Relaxed structures: amorphous In15Te85

A learned potential made each cell by melting and quenching, and DFT then relaxed it at 0 K.

A cell of the glass, with its volume free (In16Te88), relaxed in r2SCAN+rVV10:
104
Lattice="15.5206 0 0 0 15.5206 0 0 0 15.5206" pbc="T T T"
In 11.467 8.12 0.08
Te 4.719 14.231 0.067
Te 15.019 1.847 0.295
Te 8.794 6.754 0.312
Te 13.445 11.525 0.588
Te 5.891 10.029 0.807
Te 8.113 14.506 0.771
Te 1.855 9.613 1.185
Te 10.857 15.051 1.267
Te 14.087 14.906 1.36
Te 13.59 3.934 1.648
Te 2.955 7.155 1.644
Te 11.039 10.607 1.687
Te 14.922 8.191 1.801
Te 5.692 3.628 2.233
Te 9.195 3.203 2.315
Te 12.171 6.703 2.51
Te 5.648 7.793 2.567
Te 2.927 3.603 2.755
Te 8.188 12.071 2.767
Te 2.08 15.393 2.835
Te 8.701 7.976 2.9
Te 14.625 12.141 3.032
Te 5.381 12.129 3.18
Te 5.898 0.88 3.808
Te 15.32 4.521 3.759
In 14.873 0.469 3.995
In 11.989 9.14 3.976
In 8.739 1.054 4.121
In 8.754 5.31 4.11
Te 2.307 13.051 4.301
Te 12.3 1.902 4.473
Te 14.724 9.644 4.526
Te 9.516 13.787 4.511
Te 5.924 5.256 4.647
In 3.259 1.677 4.902
Te 5.668 9.817 5.186
Te 9.816 9.936 5.562
Te 6.095 14.268 5.793
In 13.218 4.494 5.939
Te 0.505 2.237 6.017
Te 14.411 13.967 6.064
Te 10.332 5.372 6.435
Te 1.491 6.188 6.614
Te 3.321 14.514 6.631
Te 11.958 0.309 6.735
Te 14.445 7.166 6.661
Te 9.301 1.481 6.898
Te 6.248 7.487 6.99
Te 6.808 3.13 7.324
Te 3.945 3.235 7.323
In 9.1 7.81 7.272
Te 6.81 11.404 7.259
Te 0.849 11.546 7.323
Te 0.566 15.47 7.772
Te 2.813 9.624 7.851
Te 11.583 11.275 7.925
In 6.659 0.388 8.168
Te 13.553 3.326 8.634
Te 3.719 1.022 8.999
Te 9.289 13.046 9.083
In 4.836 11.137 9.233
Te 1.887 5.825 9.361
Te 7.894 5.254 9.528
Te 10.476 8.844 9.608
Te 5.112 5.874 9.802
Te 10.947 2.857 9.874
Te 13.616 5.923 9.895
Te 0.513 12.505 10.01
In 1.465 8.578 10.104
Te 3.322 13.299 10.345
Te 12.953 12.052 10.363
Te 11.958 14.774 10.429
Te 14.238 8.966 10.492
Te 7.019 14.378 10.516
In 8.746 10.878 10.837
Te 1.639 2.778 11.216
Te 8.208 2.779 11.17
Te 14.277 0.721 11.31
Te 6.192 9.834 11.311
Te 9.308 6.912 11.519
In 11.529 5.031 11.583
Te 4.655 4.028 12.065
Te 8.999 0.113 12.612
Te 0.291 4.817 12.729
Te 2.539 9.146 12.692
In 3.366 11.862 12.822
Te 1.772 0.514 12.947
In 15.207 9.618 13.124
Te 11.641 9.583 13.205
Te 14.975 12.466 13.193
Te 7.173 4.344 13.282
Te 9.656 11.462 13.45
In 13.011 1.789 13.62
Te 5.938 12.401 13.779
Te 4.364 1.076 14.143
Te 11.614 14.825 14.12
Te 11.458 4.038 14.203
Te 6.811 8.08 14.363
Te 14.34 7.334 14.581
Te 3.95 5.985 14.721
Te 1.757 13.19 14.722
Te 7.945 1.365 14.84
Te 1.783 4.256 14.987

A cell of the glass, with its volume free (In14Te83), relaxed in r2SCAN+rVV10:
97
Lattice="15.1524 0 0 0 15.1524 0 0 0 15.1524" pbc="T T T"
Te 14.543 4.336 0.319
Te 14.73 0.257 0.37
Te 10.896 7.637 1.112
Te 10.774 11.618 1.125
Te 7.06 4.421 1.176
Te 2.408 11.499 1.217
Te 5.827 0.777 1.536
Te 12.641 1.879 1.462
In 1.755 1.625 1.611
In 14.759 11.283 1.565
Te 7.444 9.071 1.665
Te 4.369 4.82 1.805
In 8.019 11.839 1.83
Te 8.436 0.269 2.313
Te 11.439 5.384 2.614
Te 4.793 9.01 2.678
Te 0.723 3.975 2.812
Te 1.715 7.723 2.94
Te 14.283 8.987 3.167
Te 11.18 9.618 3.155
Te 14.185 13.555 3.294
In 8.764 5.123 3.453
Te 11.187 13.613 3.53
Te 2.522 14.806 3.529
Te 4.721 1.404 3.986
Te 13.351 2.332 4.154
Te 8.143 13.344 4.236
Te 4.614 11.197 4.425
Te 5.378 6.741 4.57
Te 7.624 2.859 4.718
Te 8.196 7.516 4.841
Te 11.125 0.899 5.198
Te 11.208 7.605 5.479
Te 1.981 6.836 5.551
Te 1.94 3.173 5.665
Te 0.898 10.581 5.695
Te 13.916 12.32 5.858
Te 0.511 0.782 5.986
Te 14.748 5.637 6.339
Te 6.126 4.45 6.513
Te 6.54 10.536 6.459
Te 10.809 10.073 6.773
Te 10.315 4.619 7.156
Te 4.371 13.059 7.165
In 8.099 6.525 7.618
Te 5.166 8.251 7.615
Te 13.695 7.798 7.668
Te 14.069 2.228 7.9
Te 3.886 2.315 7.872
Te 2.395 11.233 7.921
Te 10.762 13.401 8.09
Te 2.509 14.976 8.17
In 11.541 0.979 8.322
Te 8.957 2.394 8.312
Te 3.687 5.495 8.535
Te 8.747 9.363 8.493
Te 8.141 14.128 9.026
Te 0.631 7.876 9.509
Te 14.137 11.561 9.624
Te 11.974 4.805 9.754
Te 1.057 3.645 10.175
Te 5.608 2.129 10.383
Te 7.645 5.824 10.412
Te 5.652 8.622 10.409
Te 14.8 14.115 10.53
In 11.458 12.075 10.592
Te 5.523 14.545 10.731
Te 11.799 8.994 10.751
In 9.54 3.569 10.99
Te 8.483 12.006 11.091
Te 11.856 1.646 11.191
Te 3.164 5.214 11.223
Te 4.92 11.175 11.159
In 9.615 7.484 11.626
Te 2.194 10.59 11.561
In 14.094 7.641 11.725
Te 0.318 2.099 12.339
Te 2.808 0.882 12.443
Te 13.161 5.039 12.411
Te 12.263 14.281 12.487
Te 7.673 2.083 12.817
In 0.667 12.719 12.769
In 7.613 14.186 12.856
Te 8.969 9.814 13.162
Te 10.324 5.399 13.511
Te 7.376 5.81 13.927
Te 4.501 7.853 14.132
Te 13.75 11.295 14.052
In 2.402 9.636 14.248
In 6.376 9.902 14.194
Te 1.529 5.704 14.34
Te 15.141 8.125 14.344
Te 2.435 14.037 14.487
Te 10.151 14.395 14.491
Te 9.795 1.995 14.768
Te 3.571 2.933 14.94
Te 6.15 12.667 14.968

A cell of the glass, with its volume free (In16Te88), relaxed in r2SCAN+rVV10:
104
Lattice="15.6097 0 0 0 15.6097 0 0 0 15.6097" pbc="T T T"
Te 8.762 11.903 0.306
Te 5.386 3.747 0.379
Te 13.364 6.459 0.543
Te 11.838 1.638 0.633
Te 12.089 14.031 1.049
In 0.013 12.745 1.104
Te 2.435 0.204 1.426
In 5.167 12.816 1.487
Te 2.109 4.778 1.647
Te 11.338 11.368 1.672
Te 10.636 5.598 1.766
Te 5.5 6.688 1.827
Te 7.496 3.006 1.939
Te 15.001 4.325 1.863
Te 8.103 13.968 2.147
Te 14.816 10.297 2.154
Te 5.469 10.273 2.628
Te 8.749 8.951 2.728
Te 2.681 9.954 2.658
Te 15.558 15.111 2.77
In 2.921 7.127 3.108
Te 3.948 14.458 3.451
Te 10.785 3.503 3.625
Te 12.031 8.094 3.578
Te 7.475 6.681 3.771
Te 5.903 1.91 3.993
Te 11.444 15.228 4.221
Te 8.19 12.247 4.473
In 11.12 12.158 4.459
Te 0.319 10.984 4.628
Te 8.847 0.738 4.662
Te 14.228 7.401 5.051
Te 13.972 2.949 5.23
Te 10.106 9.225 5.313
In 1.319 14.871 5.343
Te 5.707 4.309 5.358
Te 2.044 6.378 5.671
Te 2.493 1.814 5.782
Te 4.625 12.155 5.804
Te 10.095 5.002 5.867
Te 13.495 11.756 6.04
In 12.808 5.372 6.37
In 12.464 0.892 6.545
In 8.209 14.281 6.484
Te 5.782 7.308 6.894
Te 2.196 12.707 6.967
Te 1.943 8.727 7.07
Te 0.267 3.486 7.277
Te 14.608 14.806 7.32
Te 5.615 14.253 7.492
Te 10.745 13.593 7.733
Te 11.98 9.197 7.819
In 5.864 4.435 8.169
Te 10.571 2.005 8.355
Te 7.646 10.884 8.386
In 3.429 1.519 8.464
In 7.913 8.101 8.63
Te 14.043 5.221 8.892
Te 10.469 7.022 8.939
Te 6.275 1.486 8.974
Te 3.983 8.246 8.977
In 10.344 11.156 9.087
Te 3.14 4.336 9.178
Te 14.868 1.265 9.251
In 10.88 15.384 10.038
Te 15.213 9.545 10.118
Te 3.76 11.643 10.144
Te 2.078 15.525 10.294
Te 14.362 12.44 10.382
Te 7.301 4.916 10.623
Te 12.038 3.364 10.805
Te 6.552 7.646 11.089
Te 6.369 10.802 11.234
Te 13.467 15.217 11.183
Te 4.315 14.204 11.343
Te 0.264 4 11.531
Te 2.148 7.446 11.519
In 4.606 3.992 11.603
Te 5.721 1.365 11.819
Te 9.173 13.939 11.797
In 1.798 10.397 11.852
Te 10.889 11.668 11.88
Te 13.041 8.773 12.138
Te 9.906 2.141 12.298
Te 8.888 9.623 12.294
Te 0.569 12.991 12.402
Te 13.564 4.611 13.04
Te 3.862 6.151 13.285
Te 1.912 3.179 13.592
Te 9.155 6.602 14.017
Te 10.731 0.06 14.087
Te 0.422 0.841 14.14
Te 5.583 10.127 14.085
Te 14.649 9.662 14.23
Te 6.352 13.059 14.437
Te 2.837 10.201 14.583
Te 13.937 13.409 14.558
Te 11.322 8.244 14.668
Te 4.826 1.07 14.937
Te 0.254 7.292 14.859
Te 7.509 0.145 15.036
Te 10.047 4.127 15.012
In 14.224 2.691 15.147
Te 2.577 12.998 15.404

A cell of the glass, with its volume free (In14Te83), relaxed in r2SCAN+rVV10:
97
Lattice="15.2108 0 0 0 15.2108 0 0 0 15.2108" pbc="T T T"
Te 3.075 10.078 0.134
In 0.016 5.71 0.204
Te 13.001 3.989 0.316
Te 6.063 0.504 0.509
Te 1.071 14.38 1.185
In 12.122 14.592 1.317
Te 6.136 12.808 1.397
Te 14.085 12.611 1.525
Te 4.083 5.955 1.682
Te 11.422 6.913 1.676
Te 3.454 1.543 1.846
Te 8.938 1.194 2.065
Te 9.634 13.578 2.133
Te 6.593 4.824 2.157
Te 0.924 7.052 2.45
Te 4.593 8.69 2.367
Te 3.834 11.773 2.586
Te 1.18 3.113 2.903
Te 11.173 10.913 2.874
Te 13.97 8.775 2.974
Te 9.029 9.155 3.109
Te 11.694 1.436 3.245
In 11.94 4.402 3.214
Te 14.927 0.949 3.777
Te 3.849 15.131 4.085
Te 9.381 4.765 4.377
Te 7.423 11.093 4.375
Te 6.135 7.698 4.763
Te 14.855 12.83 4.892
Te 14.129 4.783 4.961
Te 1.583 10.722 4.982
Te 7.927 0.617 5.056
Te 5.695 5.046 5.38
Te 11.523 11.812 5.564
Te 14.237 8.835 5.737
Te 5.283 1.489 5.825
Te 9.222 2.759 6.246
Te 3.866 8.781 6.402
In 0.351 1.237 6.568
Te 2.229 6.665 6.572
Te 9.004 11.033 6.644
Te 11.889 14.812 6.601
Te 11.765 7.714 6.687
Te 2.509 2.965 6.95
Te 12.321 4.831 7.086
Te 5.298 12.773 7.149
In 2.601 12.024 7.364
Te 0.314 13.709 7.512
Te 13.17 1.794 8.006
Te 8.15 7.334 7.991
Te 5.838 5.834 8.113
Te 6.371 10.589 8.503
Te 14.848 5.61 8.875
Te 7.207 14.776 8.884
Te 13.911 10.686 9.072
Te 2.305 9.879 9.227
In 13.151 7.975 9.256
In 11.315 14.069 9.267
Te 2.486 6.261 9.417
Te 9.825 5.493 9.469
In 3.213 2.41 9.616
Te 9.428 0.979 9.895
Te 10.269 11.519 9.873
Te 2.43 14.961 10.109
Te 5.977 2.989 10.16
In 7.555 12.508 10.529
Te 13.562 14.978 10.647
Te 10.86 7.601 10.932
In 4.602 9.73 10.98
Te 0.492 11.239 11.1
Te 14.446 3.833 11.369
Te 6.412 5.726 11.372
Te 11.533 3.536 11.492
Te 7.3 8.671 11.579
Te 2.261 4.285 11.671
Te 4.839 12.397 11.899
Te 5.813 1.407 12.518
In 8.521 0.617 12.577
In 11.07 11.907 12.595
Te 13.672 13.02 12.694
Te 2.027 0.445 12.755
Te 3.076 8.123 12.969
In 11.637 5.744 13.247
Te 14.246 7.186 13.155
Te 8.559 13.11 13.273
Te 4.906 6.023 13.771
Te 11.942 0.443 13.91
Te 14.631 2.087 14.081
Te 2.267 13.221 14.141
Te 7.503 9.189 14.289
In 5.567 11.216 14.342
Te 11.099 9.738 14.39
Te 9.797 2.242 14.569
Te 1.898 3.681 14.574
Te 13.883 9.594 14.627
Te 6.467 3.342 14.877
Te 9.51 6.032 15.043

A cell of the glass, with its volume free (In16Te87), relaxed in r2SCAN+rVV10:
103
Lattice="15.4758 0 0 0 15.4758 0 0 0 15.4758" pbc="T T T"
In 4.474 5.693 0.03
Te 14.497 0.587 0.123
Te 1.763 4.673 0.234
Te 13.894 10.26 0.198
Te 1.067 7.486 0.344
Te 2.738 1.584 0.591
Te 6.549 3.849 0.609
Te 10.068 9.656 0.551
Te 10.704 14.007 0.676
Te 7.436 8.592 0.836
Te 8.408 0.029 1.109
Te 0.601 13.116 1.133
Te 11.917 6.544 1.291
Te 4.238 8.131 1.421
Te 12.303 3.392 1.915
In 3.292 13.12 1.883
Te 8.89 5.807 2.03
Te 12.603 0.506 2.271
Te 4.046 0.225 2.907
Te 6.918 12.064 3.162
Te 1.09 5.159 3.348
Te 13.282 12.684 3.444
Te 9.897 3.561 3.497
Te 0.894 9.485 3.529
Te 13.349 6.643 3.561
Te 10.279 9.714 3.694
Te 13.505 9.544 3.812
Te 1.306 0.944 3.879
Te 4.261 11.37 3.946
Te 3.73 4.576 4.072
Te 7.077 6.771 4.055
Te 10.524 12.582 4.428
Te 7.142 4.018 4.922
Te 10.793 0.137 5.015
Te 8.071 0.821 5.166
Te 14.349 1.484 5.445
Te 4.385 14.104 5.538
Te 15.395 4.254 5.698
Te 4.381 7.319 5.747
Te 1.514 11.073 5.683
Te 7.716 12.347 5.802
In 1.438 14.154 5.784
Te 13.831 14.06 5.855
In 2.503 2.775 6.09
Te 10.387 7.015 6.122
Te 8.617 9.563 6.172
Te 4.914 1.221 6.626
Te 15.004 7.611 7.038
Te 11.771 3.756 7.299
Te 4.604 9.748 7.336
Te 13.139 10.94 7.372
Te 1 0.815 7.763
Te 7.374 3.984 7.842
In 10.996 1.052 7.939
In 12.294 8.211 7.882
Te 8.272 0.211 7.958
In 5.138 5.926 8.137
In 9.162 6.143 8.51
In 0.273 9.976 8.666
Te 2.953 4.245 8.774
In 0.45 5.668 8.834
Te 9.469 10.111 8.802
Te 11.26 12.369 8.927
Te 13.094 14.882 8.931
Te 13.987 3.444 8.995
Te 3.53 0.203 9.084
Te 1.612 12.487 9.187
Te 3.001 8.544 9.27
Te 6.922 7.731 9.533
Te 11.27 6.997 10.306
Te 5.649 1.895 10.448
Te 8.686 14.043 10.467
In 3.241 10.946 10.871
Te 6.052 11.111 10.878
Te 7.867 3.773 10.954
Te 10.721 2.137 11.096
In 12.328 4.488 11.07
Te 14.559 9.179 11.153
Te 1.586 15.349 11.306
Te 0.357 6.732 11.443
Te 6.027 13.863 11.447
Te 13.073 0.652 11.682
Te 14.59 12.617 11.951
In 7.078 6.452 12.108
Te 1.296 2.434 12.373
In 4.015 3.113 12.359
Te 4.315 5.94 12.656
Te 9.868 14.499 13.014
Te 2.107 9.849 13.243
Te 3.366 14.119 13.211
Te 13.982 4.535 13.352
Te 10.725 8.421 13.46
Te 6.871 9.334 13.505
Te 9.465 5.997 13.638
Te 12.632 11.78 13.759
In 1.138 12.461 13.932
Te 8.717 1.4 14.2
Te 12.639 2.173 14.236
Te 9.096 12.2 14.487
Te 5.154 1.765 14.729
Te 13.921 7.583 14.677
In 4.44 10.019 14.788
Te 5.214 12.654 15.387

A cell of the glass, with its volume free (In14Te83), relaxed in r2SCAN+rVV10:
97
Lattice="15.2778 0 0 0 15.2778 0 0 0 15.2778" pbc="T T T"
Te 14.79 11.703 0.023
Te 4.931 10.884 0.081
In 13.09 7.315 0.356
Te 13.787 0.546 0.507
Te 11.381 9.674 0.594
Te 2.635 14.833 0.667
Te 11.57 4.858 0.855
Te 7.916 13.027 0.95
Te 3.639 8.63 1.183
Te 8.173 1.549 1.322
Te 3.329 4.94 1.315
In 8.875 8.404 1.388
Te 6.871 5.987 1.505
Te 0.58 4.528 1.634
In 1.191 10.049 1.598
In 0.119 13.82 2.047
In 4.011 12.835 2.146
In 9.032 4.214 2.198
Te 7.215 10.684 2.267
Te 10.678 13.207 2.611
Te 14.765 8.073 2.662
In 12.969 1.449 3.075
In 12.767 10.039 3.053
Te 4.028 1.703 3.321
Te 12.873 4.262 3.625
Te 10.373 0.523 3.749
Te 1.855 11.886 3.69
Te 6.1 7.434 3.789
Te 6.146 13.762 3.775
Te 13.201 12.666 3.929
Te 9.019 7.623 4.271
Te 0.002 0.384 4.459
Te 1.44 2.907 4.607
Te 5.613 3.682 4.559
Te 2.448 6.01 4.631
Te 9.881 3.555 4.835
Te 11.792 8.309 5.095
Te 8.37 10.39 5.419
Te 4.371 15.088 5.46
Te 7.555 2.088 5.635
Te 14.329 3.667 6.143
Te 15.104 9.699 6.124
Te 15.195 6.395 6.178
Te 4.476 10.023 6.444
Te 8.115 13.025 6.562
Te 11.35 1.005 7.017
In 3.787 5.242 6.967
Te 10.752 10.032 7.035
Te 6.523 6.184 7.065
Te 11.093 13.458 7.092
In 2.077 9.486 7.789
Te 5.372 12.752 7.776
Te 2.92 2.765 7.989
Te 14.873 15.132 8.25
Te 10.249 5.938 8.436
Te 13.188 6.601 8.431
In 5.817 8.626 8.532
Te 13.516 9.424 8.462
Te 2.39 13.209 8.487
Te 2.182 6.85 8.827
Te 13.464 12.891 8.761
Te 12.816 1.471 9.324
Te 6.784 2.332 9.43
Te 7.547 5.27 9.516
Te 7.827 10.033 9.784
Te 6.037 14.717 9.885
Te 1.348 11.139 9.998
Te 9.215 0.021 10.155
In 9.702 8.053 10.205
Te 4.333 3.179 10.34
Te 3.207 14.982 10.428
Te 4.188 7.666 10.595
Te 10.325 12.84 10.754
Te 0.249 3.443 11.22
Te 11.677 9.8 11.327
Te 10.87 3.567 11.527
Te 0.2 7.898 11.532
Te 12.803 14.011 12.148
Te 0.351 14.751 12.183
Te 12.849 7.463 12.374
Te 9.755 6.333 12.675
In 8.392 0.019 12.865
Te 13.31 4.066 12.852
Te 3.312 11.023 12.917
Te 1.605 2.043 13.135
Te 5.63 0.3 13.365
Te 5.937 7.08 13.529
Te 9.11 12.58 13.458
Te 7.55 4.464 13.645
Te 3.456 4.49 13.845
Te 1.752 8.521 13.827
Te 8.209 8.628 13.774
Te 9.731 2.279 14.025
In 1.623 13.023 13.991
Te 0.194 5.958 14.515
Te 11.763 14.066 14.828
Te 5.847 2.45 15.094
